Relaxed structures from a DFT study of these cases:
- (dimethylamino)trimethylsilane adsorbed on 4H-SiC(0001), with one OH on each top Si atom
- the reaction O-H* + SiMe3(NMe2) → O-SiMe3* + HNMe2 (SiMe3(NMe2) = (dimethylamino)trimethylsilane) on 4H-SiC(0001), with one OH on each top Si atom

They can include metastable forms and reference structures, such as a clean host or a free molecule. Learned potentials proposed many of the starting structures, and made any amorphous part.

A slab (C51H32O12Si49), relaxed in r2SCAN+rVV10 with the first 36 atoms held:
144
Lattice="10.6518 0 0 -5.3259 9.2248 0 0 0 32.5" pbc="T T F"
H 0 0 6
H 5.326 0 6
H 2.663 1.538 6
H 7.989 1.538 6
H 0 3.075 6
H 5.326 3.075 6
H -2.663 4.613 6
H 2.663 4.613 6
H 0 6.15 6
H 5.326 6.15 6
H -2.663 7.688 6
H 2.663 7.688 6
C 0 0 7.098
C 5.326 0 7.098
C 2.663 1.537 7.098
C 7.989 1.537 7.098
C 0 3.075 7.098
C 5.326 3.075 7.098
C -2.663 4.612 7.098
C 2.663 4.612 7.098
C 0 6.15 7.098
C 5.326 6.15 7.098
C -2.663 7.687 7.098
C 2.663 7.687 7.098
Si 3.551 0 7.729
Si 8.876 0 7.729
Si 0.888 1.537 7.729
Si 6.214 1.537 7.729
Si -1.775 3.075 7.729
Si 3.551 3.075 7.729
Si 0.888 4.612 7.729
Si 6.214 4.612 7.729
Si -1.775 6.15 7.729
Si 3.551 6.15 7.729
Si -4.438 7.687 7.729
Si 0.888 7.687 7.729
C 3.551 0.002 9.616
C 0.886 1.538 9.618
C 6.214 1.534 9.615
C -1.774 3.075 9.616
C 3.55 3.077 9.616
C 0.886 4.612 9.618
C 6.216 4.612 9.616
C -1.774 6.151 9.619
C 3.55 6.15 9.615
C -4.436 7.688 9.615
C 0.887 7.685 9.619
C 3.55 9.223 9.618
Si 2.662 1.54 10.245
Si 7.99 1.538 10.244
Si 5.327 3.073 10.24
Si -2.659 4.613 10.248
Si 2.66 4.615 10.248
Si 5.327 6.15 10.24
Si -2.66 7.69 10.246
Si 2.662 7.686 10.248
Si -5.326 9.223 10.246
Si 0 9.222 10.247
Si -0.001 3.076 10.251
Si 0 6.148 10.253
C 2.661 1.541 12.126
C 7.99 1.54 12.125
C -0.002 3.075 12.138
C 5.328 3.07 12.118
C -2.657 4.615 12.132
C 2.66 4.618 12.131
C 0.001 6.146 12.141
C 5.327 6.149 12.116
C -2.659 7.693 12.129
C 2.661 7.687 12.133
C -0.001 9.219 12.131
C 5.325 9.221 12.129
Si 4.442 4.609 12.745
Si 1.775 0.004 12.762
Si 7.103 0.005 12.759
Si 4.436 1.534 12.754
Si 9.764 1.532 12.766
Si 1.774 3.079 12.766
Si 7.101 3.078 12.756
Si -0.882 4.613 12.788
Si -3.551 6.155 12.752
Si 1.771 6.154 12.785
Si -0.886 7.678 12.778
Si 4.438 7.68 12.76
C 7.108 0.015 14.646
C 4.438 1.529 14.642
C 7.101 3.083 14.645
C 4.449 4.602 14.619
C -3.55 6.163 14.631
C 1.778 0.012 14.656
C 9.767 1.522 14.657
C 1.777 3.084 14.658
C -0.88 4.609 14.696
C 1.774 6.159 14.69
C -0.883 7.673 14.68
C 4.439 7.672 14.654
Si 5.328 3.066 15.245
Si 7.977 4.624 15.249
Si 5.328 6.133 15.245
Si 0.012 9.222 15.243
Si 2.673 1.55 15.261
Si 7.997 1.556 15.259
Si 0.01 3.055 15.281
Si 2.682 4.612 15.255
Si -2.663 7.695 15.257
Si 2.67 7.707 15.265
Si 5.334 9.205 15.264
Si 0.006 6.144 15.36
O 2.784 1.587 16.912
O 8.09 1.636 16.91
O 0.11 2.931 16.926
O 5.4 3.035 16.899
O 2.73 4.524 16.889
O 7.837 4.618 16.89
O 5.265 6.115 16.9
O -2.636 7.696 16.916
O 2.762 7.813 16.916
O -5.223 9.113 16.915
O 0.16 9.216 16.886
O -0.029 6.156 16.991
H 2.006 1.991 17.329
H 7.321 2.067 17.314
H -0.669 2.492 17.302
H 4.583 2.684 17.29
H 3.273 5.208 17.306
H -2.493 5.427 17.309
H 5.739 5.355 17.274
H -3.448 8.082 17.287
H 2.015 8.305 17.291
H 4.648 8.693 17.309
H -0.645 8.991 17.371
Si 0.016 6.13 18.653
H -1.267 3.982 18.919
H 2.481 6.274 19.002
H -1.331 8.21 19.074
H 1.914 4.599 19.156
H 0.404 8.546 19.278
C -1.254 4.967 19.381
H -2.272 5.363 19.371
C 1.667 5.64 19.359
C -0.378 7.797 19.411
H -0.981 4.843 20.433
H 1.598 5.773 20.443
H -0.475 7.624 20.487

A slab (C51H32O12Si49), relaxed in r2SCAN+rVV10 with the first 36 atoms held:
144
Lattice="10.6518 0 0 -5.3259 9.2248 0 0 0 32.5" pbc="T T F"
H 0 0 6
H 5.326 0 6
H 2.663 1.538 6
H 7.989 1.538 6
H 0 3.075 6
H 5.326 3.075 6
H -2.663 4.613 6
H 2.663 4.613 6
H 0 6.15 6
H 5.326 6.15 6
H -2.663 7.688 6
H 2.663 7.688 6
C 0 0 7.098
C 5.326 0 7.098
C 2.663 1.537 7.098
C 7.989 1.537 7.098
C 0 3.075 7.098
C 5.326 3.075 7.098
C -2.663 4.612 7.098
C 2.663 4.612 7.098
C 0 6.15 7.098
C 5.326 6.15 7.098
C -2.663 7.687 7.098
C 2.663 7.687 7.098
Si 3.551 0 7.729
Si 8.876 0 7.729
Si 0.888 1.537 7.729
Si 6.214 1.537 7.729
Si -1.775 3.075 7.729
Si 3.551 3.075 7.729
Si 0.888 4.612 7.729
Si 6.214 4.612 7.729
Si -1.775 6.15 7.729
Si 3.551 6.15 7.729
Si -4.438 7.687 7.729
Si 0.888 7.687 7.729
C 3.551 0.002 9.616
C 0.886 1.538 9.618
C 6.214 1.534 9.616
C -1.775 3.076 9.617
C 3.55 3.077 9.616
C 0.886 4.612 9.619
C 6.216 4.612 9.616
C -1.774 6.151 9.619
C 3.551 6.151 9.616
C -4.436 7.687 9.616
C 0.887 7.685 9.619
C 3.55 9.223 9.616
Si 2.662 1.54 10.243
Si 7.99 1.537 10.243
Si -0.002 3.076 10.25
Si 5.326 3.073 10.24
Si -2.66 4.614 10.248
Si 2.661 4.616 10.247
Si 5.327 6.149 10.242
Si -2.66 7.689 10.248
Si 2.662 7.686 10.248
Si -5.326 9.223 10.245
Si 0 9.221 10.248
Si 0 6.148 10.253
C 2.661 1.542 12.124
C 7.992 1.539 12.122
C -0.002 3.076 12.136
C 5.326 3.07 12.117
C -2.658 4.617 12.133
C 2.661 4.619 12.132
C 0 6.145 12.141
C 5.328 6.148 12.121
C -2.658 7.692 12.132
C 2.661 7.687 12.133
C 0 9.217 12.133
C 5.326 9.221 12.127
Si 4.443 4.608 12.749
Si 1.775 0.005 12.761
Si 7.104 0.005 12.76
Si 4.437 1.533 12.753
Si 9.765 1.533 12.763
Si 1.775 3.08 12.761
Si 7.101 3.077 12.752
Si -0.885 4.613 12.789
Si -3.55 6.157 12.76
Si 1.77 6.155 12.782
Si -0.886 7.677 12.781
Si 4.438 7.681 12.76
C 7.111 0.015 14.648
C 4.44 1.528 14.64
C 7.104 3.082 14.631
C 4.452 4.599 14.631
C -3.547 6.168 14.645
C 1.779 0.015 14.65
C -0.88 1.524 14.655
C 1.782 3.088 14.652
C -0.882 4.607 14.698
C 1.772 6.161 14.687
C -0.881 7.671 14.685
C 4.442 7.672 14.651
Si 5.341 3.059 15.246
Si 2.69 4.622 15.242
Si 0.015 9.221 15.244
Si 2.676 1.551 15.254
Si 8.001 1.56 15.256
Si 0.016 3.057 15.27
Si 7.98 4.624 15.261
Si 5.338 6.132 15.251
Si -2.658 7.703 15.271
Si 2.675 7.707 15.267
Si -5.315 9.206 15.258
Si 0.002 6.14 15.36
O 2.789 1.603 16.906
O 8.103 1.643 16.906
O 0.15 2.965 16.92
O 5.437 2.999 16.895
O 2.888 4.644 16.881
O 7.957 4.636 16.893
O 5.413 6.059 16.903
O -2.609 7.774 16.918
O 2.776 7.82 16.919
O -5.216 9.128 16.91
O 0.156 9.208 16.887
O 0.059 6.118 16.995
H 1.968 1.905 17.325
H 7.328 2.072 17.303
H -0.653 2.605 17.329
H 4.624 2.666 17.304
H 7.152 5.032 17.262
H 4.63 5.631 17.285
H -3.429 8.13 17.296
H 2.024 8.305 17.294
H 4.638 8.745 17.309
H 2.105 4.852 17.403
H -0.663 8.993 17.355
Si -0.063 6.11 18.653
H -1.362 3.984 18.972
H 2.43 6.144 19.039
H -1.337 8.226 19.065
H 1.788 4.502 19.286
H -2.358 5.402 19.283
H 0.407 8.517 19.262
C -1.355 4.989 19.386
C 1.573 5.569 19.396
C -0.394 7.791 19.403
H -1.13 4.92 20.456
H 1.489 5.75 20.472
H -0.494 7.623 20.48
